Relaxed point defects in W3O8Zn3 (P213)

Each is one defect in a periodic cell, named by the atoms that it adds and removes. Nearby atoms may have rearranged, and its site needn't be the most stable one. Unless it was free, the lattice is the bulk crystal's, which may come from another functional.

One interstitial O atom (O65W24Zn24, charge -2), loosely relaxed in r2SCAN:
113
Lattice="8.5278 8.5278 0 8.5278 0 -8.5278 0 8.5278 -8.5278" pbc="T T T"
Zn 8.558 8.519 -16.964
O 15.71 15.599 -16.735
Zn 10.393 10.413 -15.166
Zn 15.22 14.734 -14.857
O 11.509 11.53 -14.081
Zn 9.761 7.277 -14.04
O 9.452 9.34 -13.897
W 11.822 13.554 -13.862
W 13.537 11.749 -13.765
O 7.699 7.423 -13.726
O 13.894 13.753 -13.662
W 7.451 9.476 -13.527
Zn 16.932 12.874 -12.909
Zn 12.784 8.42 -12.653
Zn 12.648 16.934 -12.7
W 11.731 11.846 -12.052
O 9.623 7.571 -11.978
O 11.443 9.74 -11.873
O 11.956 13.904 -11.854
W 9.283 9.576 -11.839
W 7.569 7.764 -11.734
O 9.629 11.689 -11.734
O 13.743 11.961 -11.705
O 7.572 5.626 -11.578
Zn 14.02 14.032 -11.598
O 7.259 9.785 -11.498
O 5.468 7.589 -11.435
Zn 10.888 6.649 -10.859
Zn 10.804 15.182 -10.913
Zn 14.679 10.817 -10.459
Zn 6.168 10.902 -10.381
O 11.621 11.822 -9.933
O 9.757 5.51 -9.813
Zn 2.954 9.745 -9.776
Zn 11.594 9.754 -9.815
O 9.461 9.882 -9.776
O 9.906 14.009 -9.713
W 9.435 3.481 -9.613
O 7.425 7.438 -9.612
O 3.289 7.701 -9.64
O 11.86 7.722 -9.63
W 7.733 5.298 -9.5
O 5.604 5.484 -9.485
O 5.039 9.629 -9.492
O 7.454 11.959 -9.459
W 9.513 12.031 -9.538
O 7.38 3.297 -9.371
O 13.717 9.563 -9.359
W 7.814 14.004 -9.423
W 5.292 7.574 -9.301
W 13.881 7.531 -9.03
Zn 4.305 12.704 -8.603
Zn 12.863 12.695 -8.622
Zn 8.587 8.646 -8.475
W 9.541 5.18 -7.794
O 11.629 9.545 -7.791
O 9.803 7.28 -7.657
O 3.129 9.464 -7.718
W 9.648 13.651 -7.715
O 9.307 3.132 -7.604
W 3.499 7.456 -7.575
W 11.904 7.534 -7.553
O 9.284 11.585 -7.555
O 11.646 5.356 -7.458
O 1.428 7.261 -7.539
W 5.18 9.28 -7.488
O 7.537 5.039 -7.45
O 3.264 5.345 -7.388
O 7.671 13.445 -7.376
O 5.166 2.933 -7.254
Zn 7.25 2.996 -7.295
O 5.528 7.263 -7.283
W 13.639 9.322 -7.343
O 5.167 11.418 -7.325
Zn 7.255 11.517 -7.344
O 7.26 9.47 -7.227
O 7.226 0.986 -7.086
O 13.767 7.311 -6.975
Zn 10.447 10.462 -6.614
Zn 6.597 6.123 -6.19
O 9.717 5.164 -5.658
O 1.259 5.178 -5.581
Zn 9.7 7.253 -5.583
O 3.014 3.027 -5.495
O 3.367 7.177 -5.454
O 11.743 7.155 -5.468
O 9.498 9.303 -5.474
O 5.315 9.611 -5.365
O 5.299 1.112 -5.251
W 3.337 5.05 -5.273
O 7.675 7.428 -5.307
O 7.148 3.039 -5.168
W 5.029 3.233 -5.159
O 7.115 11.59 -5.207
W 7.487 9.504 -5.089
O 5.385 5.235 -5.015
Zn 8.446 4.312 -4.34
O 9.688 7.61 -3.601
W 3.204 3.334 -3.473
W 9.296 9.592 -3.421
O 2.898 1.251 -3.349
O 3.462 5.388 -3.268
W 7.607 7.73 -3.298
O 1.075 3.212 -3.198
O 5.203 3.462 -3.107
O 7.62 5.563 -3.051
O 7.291 9.771 -3.052
Zn 5.534 5.506 -2.927
O 5.591 7.58 -2.777
O 8.239 7.425 -1.554
O 0.905 1.376 -1.27
O 3.006 3.324 -1.349
O 5.605 5.482 -0.841

One interstitial O atom (O65W24Zn24, charge -4), loosely relaxed in r2SCAN:
113
Lattice="8.5278 8.5278 0 8.5278 0 -8.5278 0 8.5278 -8.5278" pbc="T T T"
Zn 8.756 8.79 -16.825
Zn 10.43 10.421 -15.138
Zn 15.191 14.611 -14.684
Zn 9.752 7.208 -14.083
O 11.53 11.501 -14.03
O 9.488 9.283 -13.917
W 11.834 13.536 -13.812
O 7.726 7.374 -13.735
W 13.547 11.722 -13.708
O 13.893 13.73 -13.566
W 7.484 9.439 -13.526
Zn 16.978 12.89 -12.883
Zn 12.702 8.387 -12.739
Zn 12.7 16.94 -12.692
O 9.653 7.503 -12.002
W 11.74 11.812 -12.012
W 9.346 9.514 -11.863
O 11.47 9.701 -11.91
O 9.696 11.594 -11.791
O 11.966 13.866 -11.799
W 7.605 7.732 -11.726
O 13.75 11.969 -11.644
O 7.592 5.605 -11.531
O 7.309 9.74 -11.505
Zn 14.029 14.021 -11.516
O 5.504 7.577 -11.408
Zn 10.935 6.638 -10.855
Zn 10.829 15.102 -10.857
O 7.7 12.39 -10.53
Zn 14.7 10.918 -10.344
Zn 6.32 10.959 -10.315
O 11.501 11.822 -9.88
O 9.601 13.97 -9.938
O 9.79 5.571 -9.751
O 9.708 9.739 -9.837
Zn 11.714 9.655 -9.833
Zn 3.048 9.773 -9.784
O 3.309 7.691 -9.652
O 7.454 7.458 -9.582
O 11.971 7.591 -9.604
W 9.358 11.867 -9.593
W 7.506 14.222 -9.647
W 9.486 3.545 -9.542
O 5.078 9.625 -9.459
W 7.774 5.34 -9.423
O 5.626 5.468 -9.438
O 13.723 9.573 -9.432
O 7.438 3.336 -9.267
W 14.049 7.482 -9.322
W 5.321 7.569 -9.278
O 7.739 10.77 -8.929
Zn 4.312 12.649 -8.571
Zn 12.838 12.649 -8.612
Zn 8.497 8.83 -8.476
W 9.481 13.685 -7.91
O 11.692 9.497 -7.804
W 9.588 5.256 -7.716
O 3.136 9.448 -7.712
O 1.369 7.284 -7.637
O 9.903 7.305 -7.559
W 3.484 7.431 -7.601
O 9.36 3.181 -7.536
O 3.143 5.31 -7.508
W 12.082 7.489 -7.544
O 9.492 11.689 -7.545
O 7.464 13.571 -7.544
O 7.585 5.113 -7.373
O 11.71 5.291 -7.398
W 5.203 9.249 -7.447
W 13.726 9.239 -7.426
O 5.2 2.887 -7.292
O 5.502 7.212 -7.255
O 5.175 11.388 -7.269
Zn 7.284 3.035 -7.226
O 14.087 7.238 -7.181
Zn 7.297 11.562 -7.243
O 7.335 0.961 -7.088
O 7.211 9.296 -6.994
Zn 10.467 10.33 -6.64
Zn 6.669 6.222 -6.077
O 1.191 5.156 -5.696
O 9.754 5.186 -5.572
O 2.998 2.945 -5.519
O 3.309 7.117 -5.522
Zn 9.75 7.284 -5.46
W 3.288 4.979 -5.366
O 11.847 7.115 -5.413
O 9.484 9.322 -5.366
O 5.364 1.071 -5.262
O 5.299 9.604 -5.317
O 7.162 3.008 -5.159
W 5.018 3.176 -5.202
O 7.145 11.614 -5.211
O 5.341 5.19 -5.123
O 7.731 7.469 -5.131
W 7.479 9.5 -4.966
Zn 8.362 4.298 -4.15
W 3.206 3.312 -3.509
O 3.416 5.369 -3.367
O 9.616 7.632 -3.36
O 2.924 1.24 -3.326
W 9.287 9.648 -3.318
O 1.088 3.261 -3.15
O 5.19 3.405 -3.155
O 7.481 5.817 -3.221
Zn 5.452 5.525 -3.082
W 7.565 7.819 -3.063
O 7.298 9.905 -2.957
O 5.446 7.626 -2.928
O 3.026 3.349 -1.363
O 1 1.453 -1.186
O 5.446 5.377 -1.019
O 7.611 7.855 -0.951

One interstitial O atom (O65W24Zn24, charge -1, atomic moments summing to 0.9 μB), loosely relaxed in r2SCAN:
113
Lattice="8.5278 8.5278 0 8.5278 0 -8.5278 0 8.5278 -8.5278" pbc="T T T"
Zn 8.551 8.556 -16.954
O 15.703 15.593 -16.722
Zn 10.395 10.411 -15.165
Zn 15.197 14.729 -14.825
O 11.512 11.523 -14.077
Zn 9.763 7.277 -14.034
O 9.452 9.335 -13.897
W 11.817 13.551 -13.853
W 13.541 11.746 -13.762
O 7.697 7.422 -13.726
O 13.889 13.749 -13.652
W 7.452 9.475 -13.524
Zn 16.938 12.879 -12.903
Zn 12.783 8.408 -12.659
Zn 12.649 16.936 -12.698
W 11.738 11.839 -12.055
O 9.623 7.563 -11.981
O 11.443 9.737 -11.872
W 9.283 9.567 -11.844
O 11.953 13.894 -11.845
W 7.571 7.763 -11.735
O 9.622 11.692 -11.714
O 13.742 11.958 -11.702
O 7.573 5.626 -11.576
Zn 14.019 14.033 -11.594
O 7.265 9.785 -11.493
O 5.472 7.59 -11.437
Zn 10.882 6.637 -10.864
Zn 10.804 15.18 -10.916
Zn 14.683 10.818 -10.454
Zn 6.179 10.916 -10.388
O 11.61 11.814 -9.901
O 9.757 5.508 -9.804
Zn 2.961 9.745 -9.781
Zn 11.617 9.726 -9.829
O 9.47 9.881 -9.764
O 9.844 13.994 -9.76
W 9.436 3.479 -9.611
O 7.425 7.437 -9.612
O 3.289 7.698 -9.643
O 11.853 7.707 -9.628
O 7.508 12.031 -9.556
W 9.56 11.975 -9.557
W 7.734 5.295 -9.495
O 5.604 5.487 -9.484
O 5.051 9.64 -9.494
O 7.381 3.296 -9.366
O 13.707 9.564 -9.365
W 7.785 14.085 -9.362
W 5.294 7.579 -9.307
W 13.856 7.53 -9.032
Zn 4.29 12.701 -8.595
Zn 12.904 12.695 -8.613
Zn 8.589 8.624 -8.473
W 9.537 5.177 -7.786
O 11.629 9.537 -7.796
O 3.131 9.461 -7.721
W 9.635 13.678 -7.738
O 9.308 3.127 -7.603
O 9.803 7.277 -7.647
W 3.499 7.458 -7.58
O 9.366 11.627 -7.593
O 1.412 7.245 -7.548
W 11.902 7.528 -7.547
W 5.18 9.287 -7.492
O 7.534 5.037 -7.446
O 3.226 5.322 -7.422
O 11.643 5.353 -7.445
O 7.666 13.447 -7.375
O 5.171 2.923 -7.253
Zn 7.257 2.995 -7.288
O 5.526 7.268 -7.286
W 13.639 9.314 -7.349
O 5.19 11.427 -7.33
Zn 7.281 11.524 -7.342
O 7.272 9.502 -7.242
O 7.226 0.979 -7.089
O 13.766 7.304 -6.98
Zn 10.46 10.443 -6.605
Zn 6.594 6.124 -6.192
O 1.25 5.177 -5.613
O 9.713 5.159 -5.644
Zn 9.695 7.249 -5.574
O 3.013 3.024 -5.499
O 3.362 7.169 -5.469
O 11.741 7.151 -5.463
O 9.488 9.309 -5.473
O 5.317 9.611 -5.368
O 5.302 1.109 -5.255
W 3.335 5.042 -5.281
O 7.669 7.432 -5.306
O 7.15 3.039 -5.16
W 5.029 3.233 -5.16
O 7.126 11.592 -5.221
W 7.482 9.503 -5.088
O 5.382 5.235 -5.019
Zn 8.431 4.326 -4.324
O 9.678 7.609 -3.595
W 3.204 3.335 -3.477
O 2.893 1.252 -3.351
W 9.291 9.591 -3.415
O 3.461 5.388 -3.279
W 7.606 7.736 -3.297
O 1.075 3.209 -3.203
O 5.201 3.466 -3.109
O 7.282 9.771 -3.056
O 7.611 5.574 -3.011
Zn 5.527 5.509 -2.93
O 5.585 7.577 -2.766
O 8.234 7.439 -1.53
O 3.007 3.325 -1.352
O 0.906 1.375 -1.274
O 5.603 5.483 -0.823

Zn in place of one W atom (O64W23Zn25, charge -2, atomic moments summing to 1.9 μB), loosely relaxed in r2SCAN:
112
Lattice="8.5278 8.5278 0 8.5278 0 -8.5278 0 8.5278 -8.5278" pbc="T T T"
Zn 8.634 8.63 -16.958
Zn 10.546 10.538 -15.036
Zn 15.067 14.609 -14.655
Zn 9.771 7.301 -14.058
O 9.461 9.361 -13.921
O 11.654 11.599 -13.92
Zn 13.838 11.62 -13.851
O 7.692 7.389 -13.777
W 11.686 13.63 -13.696
O 13.754 13.657 -13.687
W 7.447 9.45 -13.578
Zn 17.008 12.872 -12.912
Zn 12.717 8.528 -12.708
Zn 12.703 16.962 -12.679
O 9.617 7.557 -12.01
W 9.253 9.571 -11.867
O 11.371 9.773 -11.85
W 11.547 11.97 -11.912
W 7.554 7.737 -11.771
O 9.414 11.672 -11.764
O 13.564 11.802 -11.793
Zn 14.025 13.871 -11.658
O 11.996 13.992 -11.699
O 7.568 5.589 -11.605
O 7.226 9.754 -11.551
O 5.489 7.559 -11.44
Zn 10.89 6.643 -10.915
Zn 10.884 15.251 -10.854
Zn 14.621 10.922 -10.499
Zn 6.181 10.901 -10.418
O 9.783 5.522 -9.823
Zn 11.558 9.78 -9.795
O 9.459 9.906 -9.79
O 11.595 11.874 -9.773
O 9.778 14.127 -9.782
Zn 3.043 9.819 -9.727
W 9.477 3.496 -9.594
O 7.459 7.429 -9.637
O 11.838 7.706 -9.637
O 3.314 7.782 -9.607
W 9.509 12.062 -9.645
W 7.759 5.299 -9.505
O 5.64 5.468 -9.512
O 5.099 9.618 -9.498
O 13.606 9.629 -9.474
W 7.769 13.877 -9.451
O 7.411 3.289 -9.373
O 7.462 11.868 -9.395
W 5.32 7.567 -9.311
W 13.842 7.582 -9.283
Zn 4.395 4.203 -8.59
Zn 8.629 8.614 -8.489
Zn 4.365 12.7 -8.54
W 9.57 5.208 -7.785
W 9.576 13.77 -7.777
O 3.203 9.505 -7.658
O 11.671 9.467 -7.726
O 9.369 3.148 -7.581
O 1.394 7.334 -7.59
O 9.879 7.297 -7.618
W 3.531 7.488 -7.575
W 12.022 7.462 -7.58
O 9.412 11.715 -7.642
O 7.557 5.055 -7.46
W 5.26 9.278 -7.482
W 13.723 9.28 -7.475
O 3.211 5.362 -7.442
O 11.676 5.353 -7.439
O 5.282 11.381 -7.407
O 7.574 13.586 -7.4
O 5.201 2.892 -7.291
Zn 7.3 2.993 -7.305
O 5.553 7.234 -7.294
O 14.049 7.264 -7.259
Zn 7.321 11.536 -7.326
O 7.288 0.922 -7.178
O 7.356 9.429 -7.194
Zn 10.425 10.448 -6.644
Zn 6.655 6.157 -6.172
O 9.619 5.211 -5.681
O 1.259 5.216 -5.636
O 3.002 3.011 -5.524
O 3.351 7.175 -5.484
O 11.825 7.236 -5.486
Zn 9.76 7.296 -5.527
O 9.507 9.352 -5.369
O 5.449 9.473 -5.38
O 5.32 1.072 -5.344
W 3.334 5.038 -5.321
O 7.383 11.506 -5.262
O 7.142 3.015 -5.218
W 5.026 3.207 -5.211
O 7.714 7.42 -5.205
O 5.394 5.208 -5.076
W 7.505 9.473 -5.043
Zn 8.357 4.389 -4.373
W 3.219 3.327 -3.5
O 9.641 7.575 -3.478
O 2.913 1.243 -3.31
O 3.464 5.378 -3.318
W 9.304 9.579 -3.315
O 1.104 3.193 -3.186
O 5.224 3.456 -3.159
W 7.591 7.786 -3.203
Zn 5.511 5.527 -3.006
O 7.582 5.656 -3.03
O 7.283 9.816 -3.015
O 5.489 7.617 -2.892
O 3.044 3.351 -1.36
O 0.95 1.372 -1.218
O 7.44 7.483 -1.065
O 5.624 5.495 -0.923

Zn in place of one W atom (O64W23Zn25, charge -1, atomic moments summing to 0.9 μB), loosely relaxed in r2SCAN:
112
Lattice="8.5278 8.5278 0 8.5278 0 -8.5278 0 8.5278 -8.5278" pbc="T T T"
Zn 8.628 8.634 -16.953
Zn 10.551 10.518 -15.071
Zn 15.08 14.651 -14.659
Zn 9.783 7.315 -14.048
O 11.674 11.624 -13.975
O 9.478 9.381 -13.912
Zn 13.892 11.615 -13.854
O 7.704 7.412 -13.769
W 11.723 13.612 -13.757
O 13.755 13.665 -13.717
W 7.462 9.469 -13.563
Zn 17.015 12.875 -12.895
Zn 12.724 8.506 -12.715
Zn 12.7 16.965 -12.689
O 9.628 7.584 -11.999
W 11.601 11.957 -11.994
W 9.266 9.59 -11.855
O 11.399 9.793 -11.876
W 7.569 7.755 -11.765
O 13.597 11.851 -11.789
O 11.894 13.976 -11.781
O 9.508 11.735 -11.706
Zn 14.018 13.902 -11.668
O 7.573 5.604 -11.604
O 5.489 7.533 -11.46
O 7.237 9.774 -11.536
Zn 10.891 6.643 -10.908
Zn 10.851 15.24 -10.834
Zn 14.64 10.917 -10.5
Zn 6.161 10.898 -10.409
O 11.539 11.886 -9.857
O 9.783 5.525 -9.816
Zn 11.553 9.789 -9.806
O 9.451 9.91 -9.773
O 9.773 14.086 -9.771
Zn 3.04 9.806 -9.737
W 9.48 3.495 -9.588
O 7.454 7.426 -9.64
O 11.838 7.721 -9.642
O 3.31 7.761 -9.615
W 9.466 12.056 -9.578
W 7.758 5.297 -9.504
O 5.624 5.452 -9.534
O 5.095 9.6 -9.5
O 13.602 9.646 -9.477
O 7.416 3.289 -9.369
O 7.429 11.865 -9.357
W 7.756 13.872 -9.445
W 5.315 7.553 -9.318
W 13.842 7.594 -9.286
Zn 4.373 12.692 -8.558
Zn 12.89 12.71 -8.616
Zn 8.624 8.607 -8.483
W 9.572 5.21 -7.789
W 9.573 13.757 -7.758
O 3.203 9.488 -7.673
O 11.671 9.481 -7.734
O 9.372 3.153 -7.572
O 1.382 7.317 -7.589
O 9.884 7.295 -7.615
W 3.526 7.474 -7.581
W 12.022 7.473 -7.589
O 9.356 11.701 -7.59
O 7.564 5.057 -7.453
W 5.259 9.266 -7.485
W 13.721 9.294 -7.476
O 3.189 5.343 -7.449
O 11.694 5.35 -7.447
O 5.274 11.374 -7.404
O 7.573 13.613 -7.397
O 5.193 2.903 -7.296
Zn 7.295 3.003 -7.304
O 5.548 7.221 -7.301
O 14.045 7.278 -7.261
Zn 7.298 11.537 -7.301
O 7.289 0.935 -7.167
O 7.348 9.414 -7.189
Zn 10.427 10.44 -6.635
Zn 6.643 6.151 -6.169
O 1.252 5.223 -5.627
O 9.677 5.206 -5.643
O 3.001 3.009 -5.521
O 3.349 7.169 -5.49
O 11.828 7.198 -5.485
Zn 9.756 7.303 -5.534
O 9.51 9.341 -5.364
O 5.445 9.477 -5.377
O 5.331 1.075 -5.341
W 3.329 5.036 -5.319
O 7.151 3.031 -5.206
W 5.025 3.211 -5.207
O 7.715 7.402 -5.2
O 7.397 11.503 -5.249
O 5.385 5.21 -5.069
W 7.506 9.458 -5.043
Zn 8.369 4.382 -4.347
W 3.218 3.323 -3.496
O 9.639 7.566 -3.48
O 2.915 1.236 -3.314
O 3.457 5.377 -3.315
W 9.305 9.571 -3.312
O 1.103 3.184 -3.177
O 5.221 3.457 -3.155
W 7.593 7.779 -3.2
Zn 5.5 5.527 -3.005
O 7.579 5.645 -3.009
O 7.282 9.805 -3.016
O 5.493 7.614 -2.889
O 3.042 3.344 -1.358
O 0.949 1.37 -1.213
O 7.445 7.472 -1.054
O 5.621 5.505 -0.919

Zn in place of one O atom (O63W24Zn25, charge +2), loosely relaxed in r2SCAN:
112
Lattice="8.5278 8.5278 0 8.5278 0 -8.5278 0 8.5278 -8.5278" pbc="T T T"
Zn 16.173 15.662 -15.612
Zn 10.441 10.442 -15.121
Zn 14.331 14.001 -14.7
O 11.574 11.553 -14.042
Zn 9.877 7.305 -13.906
O 9.476 9.352 -13.844
W 11.876 13.574 -13.824
O 7.679 7.41 -13.71
W 13.587 11.78 -13.715
W 7.471 9.463 -13.508
Zn 16.977 12.895 -12.885
Zn 12.725 8.438 -12.678
Zn 12.693 16.981 -12.677
W 11.687 11.814 -11.969
O 9.618 7.574 -11.919
Zn 14.035 14.012 -11.934
W 9.266 9.574 -11.79
O 11.426 9.779 -11.826
O 11.729 13.802 -11.806
W 7.56 7.735 -11.706
O 9.588 11.731 -11.67
O 7.535 5.599 -11.575
O 13.617 11.756 -11.637
O 5.454 7.509 -11.457
O 7.244 9.764 -11.487
Zn 10.899 6.605 -10.86
Zn 10.825 15.175 -10.836
Zn 6.131 10.887 -10.41
Zn 14.693 10.846 -10.344
O 9.743 5.545 -9.777
Zn 3.06 9.798 -9.787
O 11.514 11.84 -9.836
Zn 11.533 9.758 -9.717
O 9.441 9.892 -9.71
O 9.756 14.049 -9.718
W 9.462 3.524 -9.59
O 7.414 7.433 -9.603
O 3.276 7.728 -9.626
O 11.828 7.701 -9.595
W 7.715 5.304 -9.475
O 5.589 5.454 -9.538
O 5.08 9.594 -9.474
W 9.454 12.02 -9.541
O 13.588 9.591 -9.418
W 7.737 13.828 -9.439
O 7.423 3.291 -9.315
W 5.278 7.526 -9.307
W 13.819 7.547 -9.258
O 7.408 11.844 -9.33
Zn 4.314 12.655 -8.602
Zn 12.89 12.71 -8.615
Zn 8.592 8.58 -8.423
W 9.55 5.203 -7.757
O 11.684 9.443 -7.664
O 3.141 9.47 -7.71
W 9.557 13.709 -7.711
O 9.334 3.139 -7.586
O 9.886 7.29 -7.568
W 3.477 7.468 -7.58
O 3.133 5.334 -7.456
O 1.285 7.343 -7.548
W 12.007 7.438 -7.549
W 5.194 9.256 -7.472
O 9.318 11.682 -7.543
O 7.545 5.065 -7.418
O 11.674 5.338 -7.45
W 13.723 9.25 -7.423
O 5.206 2.849 -7.296
Zn 7.281 3.017 -7.254
O 5.488 7.219 -7.284
O 5.195 11.375 -7.302
Zn 7.268 11.477 -7.277
O 7.459 13.591 -7.314
O 7.333 0.785 -7.16
O 14.092 7.176 -7.199
O 7.275 9.423 -7.151
Zn 10.416 10.408 -6.598
Zn 6.603 6.157 -6.156
O 1.231 5.223 -5.61
O 9.753 5.158 -5.595
O 3 3.002 -5.532
O 11.879 7.128 -5.452
O 3.359 7.159 -5.476
Zn 9.738 7.244 -5.487
O 9.437 9.316 -5.377
O 5.351 1.054 -5.324
W 3.33 5.021 -5.321
O 5.323 9.599 -5.316
O 7.164 3.014 -5.184
W 5.024 3.198 -5.206
O 7.678 7.406 -5.177
O 7.163 11.568 -5.176
O 5.376 5.194 -5.052
W 7.436 9.459 -5.013
Zn 8.414 4.356 -4.333
W 3.2 3.319 -3.507
O 9.616 7.585 -3.452
O 2.889 1.235 -3.35
O 3.444 5.369 -3.318
W 9.282 9.594 -3.345
O 1.079 3.197 -3.205
O 5.201 3.438 -3.154
W 7.571 7.774 -3.182
Zn 5.497 5.496 -3.001
O 7.592 5.627 -2.973
O 7.261 9.797 -2.988
O 5.479 7.592 -2.846
O 3.023 3.349 -1.375
O 0.985 1.428 -1.289
O 7.441 7.472 -1.011
O 5.613 5.469 -0.898
Zn 0.21 0.24 -0.068

Zn in place of one O atom (O63W24Zn25, charge -2, atomic moments summing to 1.9 μB), loosely relaxed in r2SCAN:
112
Lattice="8.5278 8.5278 0 8.5278 0 -8.5278 0 8.5278 -8.5278" pbc="T T T"
Zn 8.617 8.631 -16.945
Zn 10.376 10.427 -15.148
Zn 15.21 14.652 -14.646
O 11.519 11.516 -14.07
Zn 9.715 7.245 -13.978
O 9.457 9.292 -13.91
W 11.857 13.536 -13.866
W 13.547 11.703 -13.758
O 7.658 7.406 -13.632
O 13.906 13.701 -13.625
W 7.469 9.466 -13.508
Zn 16.929 12.868 -12.854
Zn 12.68 8.389 -12.731
Zn 12.687 16.969 -12.685
W 11.733 11.848 -12.055
O 9.632 7.578 -11.944
W 9.302 9.59 -11.863
O 11.453 9.745 -11.912
O 11.975 13.888 -11.864
O 9.625 11.782 -11.763
O 13.737 11.952 -11.709
O 7.572 5.616 -11.559
W 7.568 7.736 -11.572
Zn 14.043 14.007 -11.565
O 5.436 7.561 -11.455
O 7.283 9.826 -11.502
Zn 10.883 6.62 -10.859
Zn 10.896 15.151 -10.923
Zn 6.129 10.857 -10.39
Zn 14.723 10.956 -10.413
Zn 11.741 9.845 -9.893
O 9.68 10.066 -9.908
O 11.598 11.92 -9.909
O 9.772 5.545 -9.753
Zn 2.962 9.753 -9.769
O 9.768 14.103 -9.784
W 9.471 3.514 -9.558
O 3.223 7.702 -9.623
O 11.858 7.703 -9.588
W 9.503 12.078 -9.624
O 5.552 5.443 -9.474
O 4.968 9.643 -9.505
O 13.665 9.635 -9.454
W 7.755 13.844 -9.475
O 7.407 3.438 -9.375
W 7.676 5.517 -9.419
W 5.291 7.518 -9.359
O 7.446 11.829 -9.373
W 13.886 7.57 -9.279
Zn 7.585 8.103 -8.778
Zn 4.347 12.647 -8.632
Zn 12.868 12.707 -8.579
Zn 9.683 8.724 -8.501
W 9.561 13.733 -7.765
W 9.541 5.19 -7.747
O 11.669 9.415 -7.687
O 3.078 9.498 -7.731
O 9.279 3.141 -7.554
W 3.415 7.477 -7.556
O 9.357 11.676 -7.621
O 1.285 7.283 -7.546
W 12.131 7.401 -7.527
W 5.138 9.254 -7.511
O 3.137 5.301 -7.431
O 11.803 5.281 -7.437
O 10.124 7.147 -7.435
W 13.768 9.274 -7.448
O 7.563 13.559 -7.429
O 5.172 2.87 -7.287
Zn 7.254 3.042 -7.298
O 7.538 5.048 -7.341
O 14.158 7.258 -7.261
O 5.18 11.402 -7.314
Zn 7.287 11.474 -7.323
O 5.404 7.224 -7.24
O 7.296 0.939 -7.14
O 7.157 9.462 -7.057
Zn 10.385 10.429 -6.599
Zn 6.579 6.175 -6.164
O 1.191 5.163 -5.625
O 9.763 5.175 -5.597
O 2.984 2.978 -5.525
O 11.928 7.133 -5.459
Zn 9.764 7.255 -5.464
O 3.273 7.111 -5.45
O 9.433 9.325 -5.367
O 5.316 1.066 -5.325
W 3.289 5.005 -5.312
O 5.287 9.585 -5.311
O 7.126 3.031 -5.183
W 5.005 3.193 -5.193
O 7.686 7.41 -5.199
O 7.151 11.548 -5.2
O 5.337 5.2 -5.054
W 7.417 9.458 -5.015
Zn 8.405 4.352 -4.372
W 3.18 3.299 -3.496
O 9.608 7.578 -3.452
O 2.858 1.218 -3.344
O 3.42 5.351 -3.304
W 9.251 9.583 -3.316
O 1.055 3.171 -3.21
W 7.556 7.757 -3.196
O 5.187 3.432 -3.144
Zn 5.484 5.486 -3.008
O 7.571 5.63 -3.034
O 7.231 9.781 -2.984
O 5.468 7.58 -2.879
O 3.03 3.322 -1.387
O 0.884 1.377 -1.226
O 7.457 7.452 -1.065
O 5.627 5.476 -0.933

Zn in place of one O atom (O63W24Zn25, charge -4), loosely relaxed in r2SCAN:
112
Lattice="8.5278 8.5278 0 8.5278 0 -8.5278 0 8.5278 -8.5278" pbc="T T T"
Zn 8.684 8.672 -16.895
Zn 15.116 14.681 -14.685
Zn 11.486 10.396 -14.544
Zn 9.716 11.855 -14.101
Zn 9.773 7.311 -14.023
W 11.884 13.562 -14.013
O 9.415 9.28 -13.911
W 13.554 11.67 -13.817
O 7.683 7.377 -13.737
W 7.434 9.438 -13.572
O 13.912 13.695 -13.611
Zn 16.96 12.892 -12.877
Zn 12.705 8.504 -12.735
Zn 12.696 16.94 -12.68
W 11.584 11.78 -12.19
O 9.574 7.566 -11.96
O 11.854 13.841 -11.969
W 9.236 9.587 -11.85
O 11.357 9.663 -11.764
O 13.619 11.863 -11.751
W 7.526 7.746 -11.741
O 7.514 5.604 -11.607
Zn 13.918 13.957 -11.568
O 7.196 9.772 -11.541
O 9.493 11.668 -11.497
O 5.438 7.547 -11.397
Zn 10.912 6.691 -10.923
Zn 10.907 15.099 -10.904
Zn 14.667 10.929 -10.474
Zn 6.15 10.883 -10.392
O 9.762 5.527 -9.925
O 11.526 11.871 -9.906
Zn 11.535 9.795 -9.769
O 9.783 14.061 -9.752
O 11.881 7.723 -9.663
Zn 3.029 9.769 -9.731
O 9.415 9.89 -9.71
W 9.472 3.513 -9.597
O 7.425 7.445 -9.619
O 3.281 7.693 -9.639
W 7.747 5.32 -9.537
O 5.601 5.443 -9.487
O 13.601 9.681 -9.508
W 9.461 12.028 -9.534
O 5.109 9.597 -9.424
W 7.764 13.872 -9.404
O 7.414 3.312 -9.348
W 13.884 7.631 -9.304
O 7.41 11.858 -9.323
W 5.285 7.543 -9.248
Zn 4.395 12.675 -8.642
Zn 12.83 12.685 -8.637
Zn 8.576 8.618 -8.465
W 9.609 5.293 -7.894
O 3.094 9.46 -7.76
O 11.766 5.405 -7.677
O 9.92 7.378 -7.717
O 11.711 9.498 -7.74
W 9.576 13.748 -7.725
O 9.363 3.245 -7.59
O 1.37 7.289 -7.576
W 3.495 7.471 -7.564
W 12.047 7.482 -7.609
O 7.595 5.134 -7.503
W 13.757 9.314 -7.498
O 9.349 11.685 -7.526
O 3.175 5.317 -7.42
W 5.207 9.297 -7.391
O 5.319 11.408 -7.408
O 7.57 13.583 -7.368
O 5.155 2.913 -7.315
Zn 7.291 3.066 -7.275
O 14.086 7.292 -7.291
Zn 7.332 11.518 -7.264
O 7.305 0.94 -7.171
O 5.517 7.227 -7.209
O 7.336 9.434 -7.14
Zn 10.447 10.4 -6.653
Zn 6.715 6.099 -6.088
O 9.94 5.479 -5.914
O 1.216 5.224 -5.591
O 11.924 7.243 -5.55
O 2.945 2.999 -5.506
Zn 9.823 7.365 -5.518
O 5.25 1.021 -5.365
O 3.328 7.133 -5.449
O 6.956 2.875 -5.267
W 3.302 5.015 -5.301
O 9.564 9.342 -5.339
O 5.559 9.531 -5.252
W 4.969 3.167 -5.211
O 7.741 7.452 -5.171
O 7.255 11.552 -5.2
O 5.35 5.18 -5.062
W 7.549 9.485 -4.998
Zn 8.206 4.493 -4.266
W 3.191 3.318 -3.486
O 9.663 7.571 -3.433
O 2.932 1.224 -3.283
O 3.45 5.368 -3.296
W 9.343 9.585 -3.275
O 1.082 3.186 -3.19
W 7.617 7.798 -3.163
O 5.203 3.435 -3.148
Zn 5.48 5.535 -3.005
O 7.323 9.825 -2.979
O 7.53 5.715 -2.904
O 5.516 7.638 -2.91
O 3.045 3.329 -1.371
O 0.942 1.388 -1.2
O 7.491 7.495 -1.021
O 5.641 5.512 -0.916
